Relaxed structures from a DFT study of N on O's site in amorphous In-Ga oxide (In:Ga = 1:2)

They can include metastable forms and reference structures, such as a clean host or a free molecule. Learned potentials proposed many of the starting structures, and made any amorphous part.

A periodic cell (Ga48In24NO107, charge +1), relaxed in r2SCAN:
180
Lattice="13.0356 0 0 0 13.0356 0 0 0 13.0356" pbc="T T T"
O 1.059 6.381 0.011
Ga 10.959 0.547 0.118
O 4.01 2.75 0.183
Ga 0.099 3.298 0.271
O 11.555 2.308 0.373
O 6.468 4.671 0.351
O 4.357 10.845 0.421
O 6.184 8.687 0.52
O 3.818 5.607 0.718
O 8.803 8.281 0.752
Ga 9.98 9.823 0.768
In 2.874 1.054 0.962
O 3.281 8.434 0.972
Ga 4.823 4.111 1.093
In 2.405 10.407 1.306
In 5.74 12.171 1.312
O 7.203 2.315 1.421
Ga 7.936 4.07 1.389
In 10.308 6.864 1.529
O 0.518 9.397 1.47
O 0.907 4.022 1.726
O 10.972 12.648 1.693
Ga 0.937 5.918 1.796
O 1.552 12.504 1.762
O 8.897 10.777 1.895
O 9.101 5.278 2.118
O 10.93 8.811 2.088
In 4.175 7.055 2.239
In 7.424 9.235 2.168
O 4.405 0.345 2.307
O 12.227 6.192 2.272
O 7.532 12.992 2.508
Ga 9.342 12.433 2.643
O 6.09 10.743 2.85
In 12.796 12.792 2.848
O 2.29 1.846 2.898
O 4.731 3.812 2.882
O 12.501 1.787 3.043
O 2.284 6.327 2.991
Ga 12.484 9.203 2.975
O 5.968 6.175 3.071
Ga 7.673 1.807 3.18
O 2.96 10.66 3.327
Ga 0.901 3.026 3.358
O 7.511 3.774 3.445
O 9.532 1.529 3.465
In 2.827 12.709 3.58
O 4.894 8.383 3.69
O 12.59 10.901 3.731
Ga 4.59 10.124 3.851
Ga 8.83 5.134 4.008
O 7.855 8.33 3.982
Ga 11.104 2.509 4.076
O 10.024 6.675 4.113
In 3.851 2.512 4.246
Ga 5.904 4.635 4.189
O 12.574 3.91 4.39
In 12.051 6.085 4.375
O 12.889 8.073 4.381
In 6.885 12.007 4.437
Ga 6.301 7.392 4.495
O 9.294 12.141 4.481
O 2.171 3.772 4.734
Ga 2.628 5.589 4.668
O 7.115 1.004 4.834
O 10.004 3.919 4.808
O 1.024 12.813 4.806
Ga 9.4 8.151 5.019
O 3.551 0.698 5.241
O 7.405 5.811 5.236
O 4.299 5.974 5.259
Ga 0.462 11.123 5.336
O 5.105 11.075 5.334
O 5.393 3.311 5.436
O 10.494 9.575 5.41
Ga 9.239 0.786 5.49
O 11.091 1.273 5.556
O 1.112 6.092 5.609
O 7.602 10.494 5.703
O 1.59 9.765 5.842
Ga 0.956 7.953 5.95
Ga 9.355 10.959 6.051
O 5.939 8.11 6.247
Ga 1.979 0.748 6.306
In 0.345 4.192 6.397
O 11.639 5.556 6.365
O 8.605 2.249 6.536
O 0.672 2.024 6.616
In 6.506 2.051 6.641
Ga 9.817 3.598 6.648
Ga 6.064 9.964 6.646
O 2.835 7.867 6.803
O 12.378 11.219 6.79
Ga 4.51 7.017 6.908
O 9.195 7.519 6.851
O 9.235 12.594 6.963
Ga 12.035 1.397 7.123
Ga 7.576 6.133 7.144
Ga 11.461 9.652 7.215
O 12.602 8.172 7.325
Ga 2.788 9.694 7.286
O 2.092 12.112 7.253
O 6.156 0.141 7.474
O 5.76 5.673 7.508
O 3.238 1.486 7.616
O 11.384 3.105 7.588
O 9.048 5.003 7.558
Ga 10.526 6.263 7.576
O 4.469 10.41 7.741
O 9.755 10.074 7.813
In 4.16 12.613 7.758
O 7.094 10.12 8.301
O 0.71 4.795 8.381
Ga 8.525 8.803 8.442
In 7.904 12.471 8.528
O 6.342 3.043 8.562
O 3.405 4.299 8.579
In 0.456 11.622 8.593
O 12.146 0.409 8.677
Ga 5.245 4.487 8.802
O 7.553 7.187 8.754
O 4.592 7.775 8.843
Ga 2.728 2.529 8.953
O 1.941 9.612 8.953
O 8.647 1.349 9.29
O 12.119 10.107 9.269
Ga 2.11 5.331 9.432
N 11.054 5.792 9.401
In 0.219 8.298 9.398
In 12.203 3.879 9.452
O 1.039 2.582 9.776
Ga 7.7 2.793 9.831
O 1.906 7.08 9.806
In 5.548 10.511 9.775
O 4.263 12.29 9.842
Ga 6.056 7.259 9.894
In 10.497 0.704 10.005
O 12.204 6.492 10.002
Ga 3.232 8.394 9.991
O 9.531 8.454 10.011
O 9.464 11.919 10.177
O 1.5 12.38 10.189
O 6.827 12.145 10.32
O 3.823 2.264 10.427
O 5.598 5.452 10.381
O 8.259 4.423 10.517
O 10.917 2.694 10.567
In 10.494 10.168 10.625
In 9.447 6.411 10.669
O 6.347 8.859 10.834
In 0.588 0.96 10.968
O 3.827 9.963 10.97
In 5.2 0.675 11.121
O 2.475 4.821 11.243
O 6.721 2.204 11.344
Ga 2.832 11.597 11.263
O 12.951 8.306 11.542
O 11.866 0.117 11.611
Ga 6.917 5.042 11.648
O 3.922 7.545 11.583
O 7.66 6.771 11.661
Ga 8.134 12.018 11.673
Ga 2.948 3.128 11.776
Ga 12.475 6.502 11.973
O 12.299 4.448 12.064
O 3.44 0.084 12.227
Ga 10.615 3.465 12.214
O 8.573 10.273 12.168
Ga 7.562 8.576 12.283
Ga 2.823 6.333 12.382
O 1.553 10.714 12.396
O 9.208 0.49 12.45
O 10.69 6.529 12.485
O 1.417 2.181 12.564
O 11.303 10.294 12.58
Ga 4.51 9.079 12.725
Ga 0.052 9.688 12.73
O 6.697 12.977 12.709
Ga 7.752 1.661 12.826
O 8.962 3.36 12.937

A periodic cell (Ga48In24NO107, charge +1), relaxed in HSE06:
180
Lattice="13.0356 0 0 0 13.0356 0 0 0 13.0356" pbc="T T T"
O 1.06 6.361 0.023
Ga 10.955 0.544 0.12
O 3.988 2.764 0.187
Ga 0.094 3.293 0.267
O 6.479 4.648 0.334
O 11.558 2.299 0.376
O 4.34 10.849 0.422
O 6.196 8.725 0.499
O 3.837 5.619 0.723
O 8.806 8.28 0.754
Ga 9.992 9.802 0.756
In 2.877 1.057 0.965
O 3.295 8.449 1.007
Ga 4.828 4.114 1.084
In 2.402 10.414 1.317
In 5.727 12.162 1.305
O 7.239 2.304 1.423
Ga 7.954 4.061 1.373
In 10.314 6.859 1.524
O 0.52 9.411 1.469
O 0.878 4.014 1.732
O 10.977 12.66 1.702
Ga 0.919 5.903 1.805
O 1.549 12.518 1.774
O 8.921 10.759 1.889
O 9.102 5.283 2.112
O 10.948 8.797 2.073
In 7.438 9.236 2.155
O 4.396 0.331 2.289
O 12.22 6.191 2.293
In 4.149 7.051 2.26
O 7.55 12.98 2.508
Ga 9.35 12.406 2.646
O 6.107 10.743 2.83
O 2.292 1.858 2.888
O 4.759 3.779 2.866
In 12.802 12.792 2.852
O 2.274 6.308 2.99
Ga 12.489 9.207 2.973
O 12.5 1.776 3.082
O 5.936 6.164 3.083
Ga 7.69 1.791 3.18
O 2.984 10.688 3.317
Ga 0.891 3.024 3.363
O 7.531 3.768 3.434
O 9.535 1.528 3.499
In 2.828 12.726 3.579
O 4.903 8.388 3.671
O 12.598 10.905 3.731
Ga 4.606 10.128 3.831
Ga 8.841 5.13 4.004
O 7.852 8.317 3.964
Ga 11.104 2.505 4.104
O 10.025 6.669 4.122
In 3.836 2.536 4.242
Ga 5.929 4.609 4.16
O 12.57 3.916 4.402
In 12.049 6.1 4.388
O 12.899 8.077 4.379
In 6.899 11.996 4.423
Ga 6.296 7.389 4.485
O 9.3 12.132 4.483
O 2.164 3.777 4.721
Ga 2.61 5.592 4.677
O 7.117 0.988 4.831
O 10.001 3.918 4.824
O 1.032 12.811 4.809
Ga 9.388 8.143 5.019
O 3.529 0.732 5.226
O 7.407 5.811 5.226
O 4.268 5.985 5.269
Ga 0.464 11.129 5.34
O 5.127 11.073 5.31
O 5.401 3.307 5.417
O 10.478 9.567 5.414
Ga 9.228 0.778 5.486
O 11.073 1.282 5.586
O 1.103 6.097 5.618
O 7.601 10.483 5.687
O 1.595 9.78 5.848
Ga 0.96 7.966 5.954
Ga 9.34 10.951 6.058
O 5.922 8.117 6.227
Ga 1.975 0.757 6.309
In 0.324 4.205 6.402
O 11.647 5.578 6.375
O 8.584 2.235 6.54
O 0.666 2.037 6.616
In 6.494 2.05 6.632
Ga 6.06 9.969 6.633
Ga 9.794 3.577 6.653
O 9.201 7.509 6.849
O 2.828 7.882 6.796
O 12.384 11.212 6.795
Ga 4.498 7.028 6.888
O 9.189 12.584 6.958
Ga 12.038 1.411 7.132
Ga 7.572 6.13 7.131
Ga 11.461 9.649 7.198
O 12.62 8.194 7.328
Ga 2.788 9.698 7.293
O 2.08 12.136 7.274
O 6.13 0.173 7.504
O 9.038 4.996 7.547
O 5.753 5.693 7.51
O 3.229 1.486 7.624
O 11.368 3.112 7.594
Ga 10.508 6.242 7.581
O 4.463 10.436 7.727
O 9.762 10.065 7.808
In 4.143 12.626 7.799
O 7.082 10.106 8.284
O 0.707 4.764 8.392
Ga 8.523 8.805 8.436
In 7.887 12.517 8.535
O 6.347 3.062 8.556
O 3.41 4.295 8.604
In 0.446 11.628 8.599
O 12.134 0.407 8.671
O 7.553 7.193 8.728
Ga 5.249 4.501 8.8
O 4.577 7.794 8.833
Ga 2.727 2.528 8.963
O 1.947 9.609 8.959
O 8.656 1.36 9.307
O 12.128 10.109 9.283
In 12.185 3.879 9.445
Ga 2.104 5.326 9.434
N 11.062 5.804 9.413
In 0.226 8.305 9.394
O 1.04 2.565 9.785
Ga 7.688 2.796 9.838
O 1.907 7.076 9.767
Ga 6.052 7.273 9.84
In 5.556 10.502 9.767
O 4.277 12.288 9.861
In 10.503 0.703 10.007
O 12.184 6.511 9.997
Ga 3.224 8.396 9.996
O 9.532 8.458 10.003
O 9.476 11.927 10.182
O 1.491 12.366 10.203
O 6.839 12.123 10.312
O 3.814 2.251 10.437
O 5.614 5.483 10.37
O 8.251 4.421 10.524
O 10.931 2.687 10.565
In 10.491 10.171 10.609
In 9.475 6.427 10.688
O 6.357 8.841 10.808
In 0.597 0.952 10.975
O 3.845 9.967 10.966
In 5.193 0.667 11.136
O 2.474 4.818 11.246
O 6.723 2.163 11.338
Ga 2.836 11.592 11.276
O 13.005 8.292 11.539
O 11.868 0.137 11.613
Ga 6.927 5.079 11.643
O 3.873 7.565 11.601
O 7.708 6.775 11.682
Ga 8.139 12.008 11.668
Ga 2.936 3.12 11.774
Ga 12.49 6.505 11.969
O 12.286 4.448 12.077
O 3.438 0.088 12.234
Ga 10.624 3.444 12.212
O 8.579 10.266 12.157
Ga 7.565 8.582 12.268
Ga 2.82 6.318 12.393
O 1.562 10.712 12.409
O 9.205 0.475 12.46
O 10.715 6.557 12.488
O 1.409 2.179 12.563
O 11.308 10.258 12.558
Ga 4.499 9.084 12.74
Ga 0.064 9.678 12.723
O 6.694 12.954 12.709
Ga 7.753 1.644 12.825
O 8.974 3.349 12.928

A periodic cell (Ga48In24NO107, net moment 1 μB), relaxed in r2SCAN:
180
Lattice="13.0356 0 0 0 13.0356 0 0 0 13.0356" pbc="T T T"
Ga 10.933 0.441 0.121
O 3.887 2.759 0.137
O 1.133 6.425 0.105
O 6.457 4.622 0.323
O 4.319 10.889 0.364
O 11.484 2.162 0.481
Ga 0.048 3.136 0.538
O 6.185 8.75 0.465
O 3.884 5.63 0.722
O 8.813 8.281 0.704
Ga 9.993 9.8 0.77
In 2.842 1.054 0.958
Ga 4.786 4.066 1.038
O 3.313 8.467 0.974
In 2.383 10.404 1.285
In 5.721 12.179 1.287
O 7.198 2.299 1.43
Ga 7.914 4.068 1.396
O 0.504 9.377 1.444
In 10.346 6.832 1.454
O 10.959 12.572 1.715
Ga 0.953 5.869 1.84
O 1.532 12.483 1.765
O 0.988 3.985 1.85
O 8.922 10.705 1.949
O 9.098 5.297 2.092
O 10.936 8.764 2.083
In 7.393 9.228 2.132
In 4.17 7.063 2.228
O 4.375 0.329 2.291
O 12.237 6.164 2.301
O 7.572 12.97 2.494
Ga 9.334 12.367 2.655
O 4.753 3.756 2.84
O 6.08 10.769 2.825
In 12.789 12.788 2.844
O 2.301 1.79 2.968
O 12.515 1.798 3.037
O 5.957 6.17 3.016
O 2.307 6.324 3.011
Ga 12.491 9.182 2.962
Ga 7.645 1.786 3.187
O 2.948 10.638 3.305
O 7.53 3.783 3.426
Ga 0.961 2.999 3.452
O 9.514 1.508 3.555
O 4.929 8.401 3.638
In 2.808 12.681 3.588
O 12.54 10.891 3.72
Ga 4.587 10.128 3.818
O 7.825 8.331 3.936
Ga 8.831 5.145 3.99
Ga 11.126 2.518 4.09
Ga 5.907 4.639 4.136
O 10.023 6.663 4.138
In 3.93 2.442 4.231
O 12.607 3.889 4.432
In 12.059 6.09 4.391
O 12.911 8.069 4.381
In 6.831 12.057 4.435
Ga 6.274 7.374 4.47
O 9.284 12.123 4.504
O 6.693 1.081 4.656
Ga 2.682 5.596 4.679
O 2.236 3.767 4.78
O 10.019 3.923 4.794
O 0.996 12.795 4.811
Ga 9.37 8.181 4.948
O 7.348 5.811 5.177
O 4.335 6.063 5.233
O 3.544 0.652 5.259
Ga 0.371 11.13 5.341
O 5.08 11.061 5.312
O 10.49 9.563 5.422
Ga 9.402 0.71 5.49
O 5.342 3.409 5.451
O 11.182 1.273 5.575
O 1.173 6.11 5.633
O 7.579 10.542 5.692
O 1.538 9.814 5.825
Ga 0.999 7.977 5.948
Ga 9.341 10.914 6.086
O 5.969 8.117 6.234
Ga 1.973 0.721 6.321
O 8.539 2.128 6.375
In 0.467 4.184 6.356
O 11.684 5.575 6.375
O 0.679 2 6.609
In 6.449 2.076 6.581
Ga 9.711 3.505 6.603
Ga 6.052 9.973 6.629
O 9.056 7.53 6.731
O 2.883 7.995 6.716
O 12.346 11.221 6.843
Ga 4.494 7.083 6.92
O 9.322 12.559 6.991
Ga 7.468 6.185 7.088
Ga 12.059 1.451 7.195
Ga 10.336 6.267 7.325
O 12.649 8.158 7.342
Ga 11.481 9.622 7.286
Ga 2.759 9.808 7.258
O 2.11 12.097 7.277
O 6.197 0.167 7.438
O 8.9 4.958 7.363
O 5.694 5.723 7.533
O 3.266 1.494 7.6
O 11.191 3.052 7.651
O 4.472 10.464 7.72
In 4.194 12.641 7.744
O 9.749 10.008 7.832
O 7.082 10.157 8.282
O 0.72 4.367 8.354
O 6.358 3.124 8.502
Ga 8.46 8.84 8.505
In 7.939 12.56 8.523
O 3.347 4.381 8.63
In 0.483 11.555 8.636
O 7.561 7.198 8.741
O 12.22 0.475 8.755
Ga 5.178 4.521 8.836
O 4.667 7.912 8.809
O 1.903 9.664 8.925
Ga 2.933 2.577 8.961
N 10.628 5.904 9.139
O 8.708 1.464 9.224
O 12.111 10.014 9.277
In 11.922 4.215 9.353
O 2.044 7.082 9.421
In 0.255 8.156 9.411
Ga 1.811 5.271 9.579
In 5.542 10.544 9.748
Ga 7.686 2.86 9.802
O 4.272 12.326 9.826
Ga 6.065 7.289 9.88
Ga 3.241 8.407 9.925
In 10.518 0.822 10.019
O 9.364 8.591 10.15
O 9.479 12.003 10.15
O 1.52 2.57 10.169
O 1.466 12.369 10.223
O 12.991 5.836 10.305
O 6.841 12.191 10.287
O 4.126 2.416 10.401
O 5.606 5.507 10.384
O 8.274 4.462 10.522
In 10.494 10.245 10.619
O 11.108 2.79 10.662
In 9.446 6.528 10.722
O 6.353 8.899 10.812
O 3.826 9.985 10.928
In 0.55 0.966 10.993
In 5.211 0.719 11.112
O 6.799 2.195 11.32
O 2.507 4.833 11.297
Ga 2.831 11.611 11.262
O 12.941 8.218 11.492
O 11.827 0.078 11.592
Ga 2.824 3.031 11.647
Ga 6.92 5.069 11.641
O 3.846 7.58 11.552
O 7.639 6.802 11.684
Ga 8.12 12.064 11.657
Ga 12.603 6.341 12.041
O 3.4 0.14 12.176
Ga 7.584 8.641 12.237
O 8.565 10.357 12.21
O 9.195 0.485 12.448
Ga 10.661 3.432 12.357
Ga 2.864 6.301 12.4
O 10.765 6.607 12.408
O 1.548 10.665 12.369
O 12.198 4.46 12.636
O 11.313 10.263 12.572
O 1.305 2.058 12.729
Ga 4.492 9.109 12.685
Ga 0.057 9.613 12.681
O 6.671 13.003 12.698
Ga 7.771 1.689 12.828
O 8.961 3.352 12.96

A periodic cell (Ga48In24NO107, net moment 1 μB), relaxed in HSE06:
180
Lattice="13.0356 0 0 0 13.0356 0 0 0 13.0356" pbc="T T T"
Ga 10.936 0.446 0.127
O 3.898 2.768 0.143
O 1.129 6.413 0.117
O 6.463 4.616 0.316
O 4.276 10.927 0.317
O 6.194 8.817 0.438
O 11.471 2.164 0.498
Ga 0.022 3.148 0.564
O 3.886 5.642 0.738
O 8.813 8.283 0.7
Ga 10.007 9.784 0.742
In 2.854 1.074 0.977
Ga 4.792 4.08 1.044
O 3.341 8.512 1.023
In 2.367 10.425 1.293
In 5.705 12.157 1.271
O 7.198 2.284 1.43
Ga 7.919 4.058 1.39
In 10.349 6.827 1.437
O 0.505 9.376 1.431
O 10.974 12.581 1.721
O 1.532 12.504 1.771
O 0.95 3.994 1.879
Ga 0.928 5.869 1.853
O 8.94 10.703 1.913
O 9.094 5.307 2.081
O 10.948 8.754 2.057
In 7.42 9.232 2.109
O 4.372 0.314 2.267
O 12.222 6.178 2.321
In 4.133 7.065 2.254
O 7.573 12.947 2.482
Ga 9.342 12.354 2.644
O 4.759 3.742 2.838
O 6.081 10.746 2.79
In 12.798 12.789 2.849
O 2.301 1.811 2.972
O 5.918 6.169 3.026
O 2.284 6.321 3.02
Ga 12.492 9.179 2.95
O 12.511 1.79 3.066
Ga 7.652 1.765 3.175
O 2.969 10.681 3.29
O 7.537 3.782 3.404
O 9.509 1.511 3.545
Ga 0.938 3.001 3.47
In 2.819 12.71 3.589
O 4.888 8.39 3.667
O 12.565 10.887 3.705
Ga 4.59 10.125 3.801
O 7.814 8.319 3.909
Ga 8.833 5.147 3.979
Ga 11.111 2.512 4.098
Ga 5.921 4.624 4.116
O 10.011 6.663 4.155
In 3.881 2.5 4.257
O 12.588 3.897 4.449
In 12.045 6.107 4.402
O 12.913 8.075 4.379
In 6.856 12.019 4.404
Ga 6.263 7.376 4.459
O 9.287 12.118 4.487
O 6.824 1.029 4.703
Ga 2.647 5.609 4.695
O 2.21 3.783 4.784
O 10.004 3.92 4.79
O 1.013 12.787 4.803
Ga 9.347 8.184 4.946
O 7.338 5.81 5.164
O 3.531 0.697 5.251
O 4.3 6.043 5.252
Ga 0.394 11.123 5.325
O 5.109 11.056 5.283
O 5.374 3.378 5.423
O 10.471 9.561 5.412
Ga 9.339 0.722 5.467
O 11.129 1.28 5.575
O 1.147 6.114 5.648
O 7.585 10.507 5.661
O 1.556 9.817 5.829
Ga 0.993 7.986 5.954
Ga 9.327 10.917 6.078
O 5.952 8.108 6.22
Ga 1.972 0.728 6.324
O 8.537 2.142 6.41
In 0.422 4.195 6.373
O 11.674 5.603 6.38
O 0.661 1.998 6.569
In 6.455 2.073 6.59
Ga 9.713 3.508 6.6
Ga 6.053 9.966 6.611
O 9.053 7.541 6.733
O 2.869 7.989 6.725
O 12.356 11.214 6.812
Ga 4.48 7.074 6.904
O 9.244 12.562 6.961
Ga 7.452 6.167 7.076
Ga 12.046 1.457 7.16
O 8.893 4.963 7.342
Ga 10.312 6.261 7.329
O 12.657 8.187 7.35
Ga 11.478 9.634 7.259
Ga 2.767 9.799 7.269
O 2.1 12.116 7.29
O 6.165 0.212 7.502
O 5.681 5.725 7.542
O 3.239 1.486 7.631
O 11.209 3.073 7.63
O 4.47 10.49 7.703
O 9.756 10.022 7.813
In 4.175 12.653 7.805
O 7.067 10.103 8.251
O 0.729 4.313 8.366
O 6.373 3.142 8.511
Ga 8.471 8.826 8.461
In 7.947 12.637 8.539
In 0.446 11.615 8.61
O 12.18 0.448 8.685
O 3.347 4.375 8.664
O 7.569 7.184 8.716
O 4.648 7.906 8.799
Ga 5.178 4.522 8.853
O 1.934 9.658 8.937
Ga 2.925 2.58 8.986
N 10.622 5.883 9.141
O 8.744 1.48 9.257
O 12.122 10.055 9.268
In 11.922 4.199 9.359
O 2.018 7.079 9.439
In 0.293 8.239 9.395
Ga 1.785 5.27 9.597
In 5.572 10.526 9.732
Ga 7.69 2.863 9.819
Ga 6.07 7.292 9.821
Ga 3.243 8.389 9.933
O 4.303 12.312 9.868
In 10.577 0.836 10.018
O 9.407 8.581 10.088
O 1.548 2.508 10.232
O 9.524 12.033 10.167
O 1.47 12.313 10.22
O 13.008 5.748 10.336
O 6.88 12.148 10.265
O 4.15 2.418 10.405
O 5.622 5.534 10.384
O 8.267 4.46 10.542
In 10.489 10.247 10.589
O 11.062 2.815 10.659
In 9.475 6.549 10.726
O 6.376 8.871 10.776
O 3.862 9.971 10.916
In 5.197 0.72 11.133
In 0.7 0.88 11.149
O 6.812 2.145 11.314
O 2.524 4.828 11.303
Ga 2.856 11.576 11.272
O 12.971 8.202 11.464
O 11.871 0.136 11.611
Ga 6.932 5.107 11.645
O 3.799 7.599 11.585
Ga 8.14 12.055 11.646
Ga 2.852 3.036 11.653
O 7.695 6.807 11.707
Ga 12.615 6.328 12.033
O 3.309 0.184 12.145
Ga 7.58 8.645 12.222
O 8.585 10.338 12.171
Ga 10.651 3.42 12.363
Ga 2.858 6.284 12.411
O 10.788 6.638 12.403
O 1.554 10.653 12.373
O 9.185 0.451 12.493
O 11.323 10.235 12.537
O 12.16 4.467 12.68
Ga 4.476 9.123 12.696
Ga 0.066 9.592 12.664
O 6.648 12.973 12.681
Ga 7.77 1.669 12.833
O 1.307 2.081 12.801
O 8.957 3.328 12.97

A periodic cell (Ga48In24NO107, charge -1), relaxed in r2SCAN:
180
Lattice="13.0356 0 0 0 13.0356 0 0 0 13.0356" pbc="T T T"
Ga 10.94 0.431 0.108
O 3.895 2.752 0.143
O 1.18 6.399 0.166
O 6.479 4.628 0.294
O 4.344 10.873 0.332
O 6.222 8.731 0.398
O 11.488 2.134 0.49
Ga 0.067 3.081 0.594
O 3.941 5.649 0.71
O 8.854 8.299 0.667
Ga 10.017 9.819 0.756
In 2.838 1.047 0.938
O 3.357 8.461 0.933
Ga 4.808 4.068 1.019
In 2.406 10.392 1.239
In 5.718 12.177 1.257
O 7.199 2.31 1.44
Ga 7.914 4.087 1.399
In 10.362 6.835 1.436
O 0.53 9.383 1.418
O 1.54 12.482 1.746
O 10.977 12.562 1.704
O 1.042 3.95 1.881
Ga 0.974 5.83 1.885
O 10.989 8.764 2.034
O 8.984 10.671 2.015
O 9.094 5.323 2.085
In 7.421 9.215 2.064
In 4.191 7.072 2.217
O 4.384 0.324 2.278
O 12.258 6.16 2.322
O 7.621 12.975 2.486
Ga 9.372 12.35 2.671
O 4.771 3.769 2.827
O 6.116 10.76 2.777
In 12.804 12.793 2.835
Ga 12.523 9.198 2.939
O 2.313 1.773 2.969
O 5.981 6.187 3.011
O 2.347 6.314 3.018
O 12.528 1.803 3.052
Ga 7.687 1.801 3.187
O 2.979 10.646 3.256
O 7.543 3.8 3.424
Ga 0.983 2.99 3.488
O 9.549 1.543 3.577
In 2.814 12.678 3.581
O 4.91 8.397 3.659
O 12.556 10.902 3.725
Ga 4.619 10.138 3.77
O 7.826 8.365 3.91
Ga 8.839 5.183 3.978
Ga 11.148 2.548 4.118
Ga 5.915 4.657 4.136
O 10.025 6.714 4.097
In 3.949 2.442 4.213
O 12.944 8.088 4.349
O 12.621 3.895 4.448
In 12.052 6.127 4.404
In 6.876 12.057 4.395
Ga 6.297 7.396 4.456
O 9.335 12.161 4.524
O 6.771 1.078 4.67
Ga 2.698 5.591 4.689
O 2.262 3.759 4.785
O 10.025 3.969 4.787
O 0.995 12.821 4.803
Ga 9.367 8.216 4.939
O 3.548 0.656 5.249
O 7.365 5.827 5.173
O 4.365 6.031 5.233
O 5.121 11.082 5.255
O 5.366 3.4 5.433
O 10.498 9.589 5.434
Ga 0.379 11.159 5.358
Ga 9.413 0.758 5.515
O 11.19 1.338 5.636
O 1.174 6.121 5.608
O 7.616 10.558 5.682
O 1.578 9.852 5.782
Ga 1.02 8.004 5.922
Ga 9.369 10.945 6.102
O 5.985 8.138 6.224
Ga 1.97 0.76 6.319
O 8.568 2.197 6.393
In 0.448 4.231 6.376
O 11.635 5.586 6.362
O 0.687 2.046 6.638
In 6.48 2.098 6.582
Ga 9.729 3.599 6.606
O 2.913 7.995 6.624
Ga 6.082 9.999 6.597
O 9.04 7.554 6.699
Ga 4.512 7.083 6.899
O 12.382 11.224 6.888
O 9.319 12.586 7.005
Ga 7.513 6.242 7.082
Ga 2.827 9.791 7.185
Ga 12.067 1.537 7.262
O 12.675 8.176 7.254
Ga 11.505 9.614 7.29
O 2.118 12.151 7.261
O 6.208 0.197 7.439
O 8.941 5.029 7.438
Ga 10.364 6.358 7.394
O 5.738 5.759 7.534
O 3.305 1.543 7.562
O 11.185 3.145 7.692
O 4.517 10.489 7.657
In 4.198 12.669 7.7
O 9.769 10.009 7.864
O 7.081 10.223 8.281
O 0.672 4.492 8.352
O 6.362 3.154 8.499
In 7.931 12.575 8.536
O 3.365 4.414 8.621
Ga 8.433 8.918 8.567
O 7.547 7.273 8.74
In 0.598 11.375 8.657
O 12.213 0.596 8.836
Ga 5.197 4.561 8.832
O 4.56 7.886 8.785
O 2.008 9.725 8.838
Ga 2.996 2.6 8.946
N 10.987 6.429 9.149
O 8.692 1.491 9.217
O 12.129 9.89 9.28
In 11.842 4.402 9.35
O 1.837 7.101 9.392
In 12.84 7.707 9.413
Ga 1.818 5.256 9.634
In 5.496 10.565 9.724
Ga 7.691 2.901 9.797
Ga 5.997 7.325 9.832
O 4.262 12.356 9.782
Ga 3.071 8.421 9.868
In 10.484 0.907 10.056
O 1.57 2.609 10.131
O 9.47 12.039 10.152
O 1.444 12.375 10.218
O 9.209 8.729 10.291
O 6.823 12.202 10.299
O 4.157 2.415 10.4
O 5.644 5.542 10.376
O 8.319 4.497 10.491
O 0.099 5.534 10.573
In 9.511 6.579 10.627
In 10.53 10.3 10.577
O 11.087 2.909 10.683
In 0.491 1.024 10.84
O 6.297 8.908 10.797
O 3.799 10.001 10.897
In 5.229 0.719 11.095
Ga 2.817 11.621 11.248
O 6.818 2.217 11.31
O 2.658 4.837 11.295
O 3.766 7.602 11.482
O 12.898 8.109 11.529
O 11.817 0.109 11.568
Ga 2.838 3.024 11.643
Ga 6.981 5.128 11.627
O 7.728 6.822 11.663
Ga 8.113 12.098 11.664
O 3.43 0.124 12.17
Ga 12.616 6.264 12.169
Ga 7.647 8.671 12.151
O 8.527 10.433 12.304
O 1.543 10.63 12.332
O 9.2 0.517 12.434
Ga 10.677 3.471 12.414
Ga 2.883 6.31 12.411
O 10.747 6.528 12.4
O 11.329 10.269 12.538
Ga 4.521 9.098 12.612
Ga 0.062 9.555 12.644
O 6.672 0.012 12.701
O 1.301 2.057 12.683
Ga 7.778 1.724 12.828
O 12.164 4.472 12.886
O 8.963 3.366 12.976
